Relaxed structures from a DFT study of the aqueous cleavage of the Si-O bond of SiH3-OSiH3 (a cluster model of hydrogen silsesquioxane) by H3PO4; 3 further explicit waters

They can include metastable forms and fragments. Learned potentials proposed many of the starting structures.

The reactants' complex (15 H, 8 O, 1 P and 2 Si atoms, singlet), relaxed in B3LYP-D4 in a continuum of water:
26
pbc="F F F"
Si 0.661 -2.663 0.848
O -0.275 -1.8 -0.222
Si -1.885 -1.501 -0.51
O -0.612 1.383 0.826
P 0.531 2.432 0.551
O 1.82 1.617 0.136
O 0.013 3.219 -0.704
O 0.846 3.337 1.677
O -0.358 1.771 -2.821
O -0.356 -0.133 2.934
O 1.327 -0.134 -1.78
H 1.697 -1.761 1.395
H -0.193 -3.207 1.929
H 1.304 -3.773 0.108
H -2.557 -1.096 0.744
H -1.96 -0.429 -1.523
H -2.518 -2.737 -1.031
H -0.486 0.803 1.645
H 1.691 0.939 -0.596
H -0.173 2.667 -1.542
H 0.229 1.011 -2.592
H -1.253 1.398 -2.839
H -0.888 0.217 3.668
H 0.554 -0.14 3.27
H 2.048 -0.593 -2.239
H 0.794 -0.827 -1.333

The products' complex (15 H, 8 O, 1 P and 2 Si atoms, singlet), relaxed in B3LYP-D4 in a continuum of water:
26
pbc="F F F"
Si -1.046 -1.09 -3.067
O -1.326 -1.482 -1.482
Si 2.293 -0.048 -0.34
O -0.903 0.241 0.5
P -0.003 -0.196 1.614
O -0.08 0.668 2.9
O -0.274 -1.636 2.139
O 1.503 -0.155 1.137
O -0.412 -3.369 0.261
O 0.076 3.168 2.477
O -0.827 2.937 -0.067
H -2.074 -0.142 -3.569
H -1.118 -2.358 -3.827
H 0.293 -0.471 -3.238
H 3.715 0.156 -0.004
H 2.094 -1.313 -1.078
H 1.748 1.095 -1.1
H -1.219 -0.783 -0.78
H 0.009 1.693 2.758
H -0.314 -2.365 1.409
H -0.71 -2.804 -0.494
H 0.47 -3.689 0.012
H 0.994 3.484 2.469
H -0.235 3.222 1.533
H -1.726 3.275 -0.199
H -0.928 1.962 0.036
